Relaxed point defects in K4BaTa6Si4O26 (Amm2)

Each is one defect in a periodic cell, named by the atoms that it adds and removes. Nearby atoms may have rearranged, and its site needn't be the most stable one. Unless it was free, the lattice is the bulk crystal's, which may come from another functional.

Fe in place of one Si atom (Ba3FeK12O78Si11Ta18, charge +1, atomic moments summing to 2.8 μB), loosely relaxed in r2SCAN:
123
Lattice="-7.7672 7.8325 -4.5573 -7.7672 -7.8325 -4.5573 -7.7672 0 9.1147" pbc="T T T"
Ta -13.561 1.842 -6.286
Ta -13.566 -1.879 -6.197
O -11.65 -2.195 -6.013
O -11.665 2.188 -5.949
O -17.632 0.003 -5.678
O -13.454 0.007 -5.683
O -9.829 -0.004 -5.658
K -7.782 -4.687 -4.551
K -7.758 4.688 -4.553
K -11.644 -4.692 -4.529
K -11.633 4.699 -4.518
O -13.819 -2.357 -4.225
O -9.472 -2.371 -4.216
O -14.027 2.344 -4.226
O -9.411 2.373 -4.222
Ba -15.578 -0.037 -3.699
Ba -7.764 -0.012 -3.654
O -9.85 -6.427 -3.515
O -9.853 6.433 -3.516
O -11.647 -2.559 -2.711
Si -10.02 -2.565 -2.715
Si -5.503 -2.569 -2.689
Si -13.268 -2.542 -2.725
Fe -13.319 2.529 -2.705
O -11.557 2.601 -2.715
Si -9.922 2.589 -2.712
Si -5.516 2.568 -2.719
O -13.764 -3.975 -2.15
O -5.998 4.007 -2.156
O -9.538 -3.993 -2.132
O -5.972 -4.004 -2.114
O -13.863 3.977 -2.064
O -9.453 4.019 -2.139
O -17.225 -1.404 -1.758
O -13.832 -1.387 -1.759
O -9.47 -1.39 -1.759
O -14.051 1.309 -1.79
O -9.416 1.404 -1.751
O -6.075 1.403 -1.754
O -7.756 -6.064 -1.668
O -6.073 -1.399 -1.742
O -17.219 1.397 -1.747
Ta -9.733 -5.95 -1.634
Ta -9.718 5.967 -1.635
O -7.766 6.092 -1.635
O -11.648 -5.614 -1.474
O -11.659 5.587 -1.494
O -19.418 -0.02 -0.627
O -11.665 0.045 -0.629
O -3.885 0.005 -0.603
Ta -21.353 -0.031 -0.35
Ta -17.481 -0.007 -0.301
Ta -9.713 0.003 -0.299
Ta -5.821 0.01 -0.301
Ta -1.947 0.004 -0.305
Ta -13.576 -0.08 -0.224
O -7.77 -0.006 -0.163
O -15.53 -0.023 -0.128
K -15.553 -3.156 0.034
K -11.618 -3.169 0.028
K -7.794 -3.113 0.013
K -11.624 3.137 0.031
K -7.763 3.157 0.03
K -15.563 3.141 0.07
O -9.478 -5.474 0.337
O -13.803 -5.412 0.332
O -13.808 5.468 0.331
O -9.499 5.464 0.337
O -21.209 -1.39 1.038
O -9.876 -1.392 1.047
O -21.184 1.422 0.994
O -13.438 1.393 1.03
O -9.856 1.4 1.049
O -13.418 -1.463 1.055
O -17.63 -1.404 1.051
O -5.668 -1.402 1.059
O -17.66 1.39 1.055
O -5.677 1.404 1.058
Si -13.26 -5.268 1.843
Si -10.01 -5.273 1.845
Si -13.274 5.247 1.833
Si -10.026 5.261 1.847
O -11.637 -5.285 1.855
O -11.652 5.268 1.862
O -17.319 -3.835 2.42
O -9.538 -3.832 2.41
O -17.332 3.824 2.417
O -13.757 3.813 2.394
O -9.543 3.826 2.415
O -13.735 -3.853 2.466
O -13.833 -6.465 2.756
O -13.851 6.406 2.794
Ta -17.493 -1.879 2.93
Ta -9.719 -1.877 2.929
O -15.525 -1.794 2.906
O -7.741 -1.784 2.898
O -15.538 1.768 2.884
O -7.759 1.783 2.919
Ta -17.499 1.865 2.931
Ta -13.582 1.865 2.929
Ta -9.736 1.874 2.931
Ta -5.818 1.945 2.92
Ta -13.571 -1.904 2.98
Ta -5.778 -1.755 2.961
O -11.639 -2.191 3.119
O -11.654 2.181 3.098
O -13.472 -0.014 3.434
O -9.81 -0.004 3.448
O -5.669 0.042 3.492
K -11.62 -4.668 4.571
K -11.646 4.689 4.594
O -13.824 -2.377 4.921
O -9.472 -2.372 4.899
O -13.826 2.358 4.891
O -9.486 2.371 4.897
Ba -7.79 0.017 5.47
Si -10.022 -2.566 6.403
O -11.648 -2.544 6.409
O -11.658 2.559 6.406
Si -10.033 2.568 6.4
O -9.468 1.396 7.349
O -9.454 -1.401 7.357
O -7.76 0.012 8.93
